Relaxed structures: Fm-3m NaBr(100) on Cmcm KCuO2(010)

4 cells of NaBr(100) on 3 of KCuO2(010), with [011] along [100]; the film is strained by +3.3% and −2.6% in the plane and +0.1% along its normal. The learned potential PET-MAD placed the film on the substrate, for up to three pairs of terminations. DFT then relaxed up to 6 Å on each side of the interface, with the rest of the substrate held and the rest of the film rigid, and the same atoms of each slab alone.

The interface (28 Br, 24 Cu, 24 K, 28 Na and 48 O atoms), relaxed in r2SCAN+rVV10:
152
Lattice="4.301 0 0 0 16.2189 0 0 0 56" pbc="T T F"
K 2.156 1.352 6.819
K 2.156 6.758 6.819
K 2.156 12.165 6.819
O 0.006 0.027 7.734
O 0.005 2.677 7.735
O 0.006 5.434 7.734
O 0.005 8.083 7.735
O 0.006 10.84 7.734
O 0.005 13.489 7.735
Cu 0.003 4.055 8.915
Cu 0.003 9.462 8.915
Cu 0.003 14.868 8.915
Cu 0.003 1.351 8.987
Cu 0.003 6.758 8.987
Cu 0.003 12.164 8.987
O 4.3 2.732 10.167
O 0.001 5.377 10.168
O 4.3 8.139 10.167
O 0.001 10.783 10.168
O 4.3 13.545 10.167
O 0.001 16.189 10.168
K 2.156 4.053 11.253
K 2.156 9.459 11.253
K 2.156 14.865 11.253
K 0 1.352 12.418
K 0 6.758 12.418
K 0 12.164 12.418
O 2.151 0.025 13.508
O 2.151 2.678 13.508
O 2.151 5.432 13.508
O 2.151 8.084 13.508
O 2.151 10.838 13.508
O 2.151 13.49 13.508
Cu 2.151 4.055 14.702
Cu 2.151 9.461 14.702
Cu 2.151 14.867 14.702
Cu 2.151 1.352 14.762
Cu 2.151 6.758 14.762
Cu 2.151 12.164 14.762
O 2.151 2.729 15.955
O 2.151 5.381 15.955
O 2.151 8.135 15.955
O 2.151 10.787 15.955
O 2.151 13.541 15.955
O 2.151 16.193 15.955
K 0 4.055 17.045
K 0 9.461 17.045
K 0 14.867 17.045
K 2.151 1.352 18.214
K 2.151 6.758 18.214
K 2.151 12.164 18.214
O 0 0.025 19.304
O 0 2.678 19.304
O 0 5.432 19.304
O 0 8.084 19.304
O 0 10.838 19.304
O 0 13.49 19.304
Cu 0 4.055 20.497
Cu 0 9.461 20.497
Cu 0 14.867 20.497
Cu 0 1.352 20.557
Cu 0 6.758 20.557
Cu 0 12.164 20.557
O 0 2.729 21.751
O 0 5.381 21.751
O 0 8.135 21.751
O 0 10.787 21.751
O 0 13.541 21.751
O 0 16.193 21.751
K 2.151 4.055 22.841
K 2.151 9.461 22.841
K 2.151 14.867 22.841
K 0.01 1.351 24.004
K 0.017 6.76 24.008
K 0.014 12.162 24.008
O 2.161 0.027 25.104
O 2.162 2.673 25.102
O 2.167 5.436 25.107
O 2.169 8.076 25.105
O 2.166 10.843 25.105
O 2.163 13.484 25.109
Cu 2.171 4.054 26.282
Cu 2.175 9.46 26.282
Cu 2.169 14.865 26.284
Cu 2.167 1.351 26.354
Cu 2.173 6.759 26.36
Cu 2.17 12.159 26.361
O 2.175 2.728 27.534
O 2.177 5.376 27.537
O 2.18 8.141 27.535
O 2.179 10.777 27.536
O 2.174 13.541 27.54
O 2.173 16.193 27.535
K 0.025 4.072 28.383
K 0.022 14.853 28.369
K 0.029 9.45 28.464
Na 2.199 1.24 31.26
Br 0.047 7.347 31.334
Na 2.197 5.359 31.424
Br 0.047 11.327 31.356
Na 2.197 13.323 31.382
Br 0.049 3.282 31.458
Na 2.196 9.331 31.544
Br 0.049 15.406 31.47
Br 2.203 1.231 34.33
Na 0.052 7.303 34.344
Na 0.052 11.379 34.348
Br 2.203 13.381 34.343
Na 0.053 3.243 34.373
Br 2.203 5.297 34.352
Br 2.203 9.337 34.389
Na 0.053 15.431 34.377
Na 2.203 1.23 37.305
Br 0.052 3.257 37.305
Na 2.203 5.284 37.305
Br 0.052 7.312 37.305
Na 2.203 9.339 37.305
Br 0.052 11.366 37.305
Na 2.203 13.394 37.305
Br 0.052 15.421 37.305
Br 2.203 1.23 40.252
Na 0.052 3.257 40.252
Br 2.203 5.284 40.252
Na 0.052 7.312 40.252
Br 2.203 9.339 40.252
Na 0.052 11.366 40.252
Br 2.203 13.394 40.252
Na 0.052 15.421 40.252
Na 2.203 1.23 43.199
Br 0.052 3.257 43.199
Na 2.203 5.284 43.199
Br 0.052 7.312 43.199
Na 2.203 9.339 43.199
Br 0.052 11.366 43.199
Na 2.203 13.394 43.199
Br 0.052 15.421 43.199
Br 2.203 1.226 46.128
Br 2.203 5.281 46.128
Br 2.203 9.335 46.128
Br 2.203 13.39 46.128
Na 0.062 3.259 46.167
Na 0.062 7.314 46.167
Na 0.062 11.369 46.167
Na 0.062 15.423 46.167
Na 2.206 1.226 49.024
Na 2.206 5.281 49.024
Na 2.206 9.336 49.024
Na 2.206 13.391 49.024
Br 0.054 3.252 49.153
Br 0.054 7.306 49.153
Br 0.054 11.361 49.153
Br 0.054 15.416 49.153

The strained slab of Fm-3m NaBr(100) alone (28 Br and 28 Na atoms), relaxed in r2SCAN+rVV10:
56
Lattice="4.301 0 0 0 16.2189 0 0 0 32" pbc="T T F"
Br 0.066 3.239 7.107
Br 0.061 7.295 7.101
Br 0.052 11.353 7.104
Br 0.05 15.406 7.106
Na 2.205 1.224 7.232
Na 2.215 5.27 7.237
Na 2.209 9.326 7.23
Na 2.202 13.383 7.237
Br 2.21 1.218 10.125
Na 0.058 3.243 10.083
Br 2.212 5.271 10.121
Na 0.063 7.297 10.077
Br 2.21 9.322 10.119
Na 0.052 11.352 10.079
Br 2.201 13.38 10.126
Na 0.051 15.406 10.082
Na 2.211 1.225 13.05
Br 0.061 3.252 13.05
Na 2.211 5.28 13.05
Br 0.061 7.307 13.05
Na 2.211 9.335 13.05
Br 0.061 11.362 13.05
Na 2.211 13.389 13.05
Br 0.061 15.417 13.05
Br 2.211 1.225 15.998
Na 0.061 3.252 15.998
Br 2.211 5.28 15.998
Na 0.061 7.307 15.998
Br 2.211 9.335 15.998
Na 0.061 11.362 15.998
Br 2.211 13.389 15.998
Na 0.061 15.417 15.998
Na 2.211 1.225 18.945
Br 0.061 3.252 18.945
Na 2.211 5.28 18.945
Br 0.061 7.307 18.945
Na 2.211 9.335 18.945
Br 0.061 11.362 18.945
Na 2.211 13.389 18.945
Br 0.061 15.417 18.945
Br 2.212 1.222 21.874
Na 0.07 3.255 21.913
Br 2.212 5.276 21.874
Na 0.07 7.309 21.913
Br 2.212 9.331 21.874
Na 0.07 11.364 21.913
Br 2.212 13.386 21.874
Na 0.07 15.419 21.913
Na 2.214 1.222 24.769
Na 2.214 5.277 24.769
Na 2.214 9.332 24.769
Na 2.214 13.386 24.769
Br 0.063 3.247 24.899
Br 0.063 7.302 24.899
Br 0.063 11.357 24.899
Br 0.063 15.411 24.899
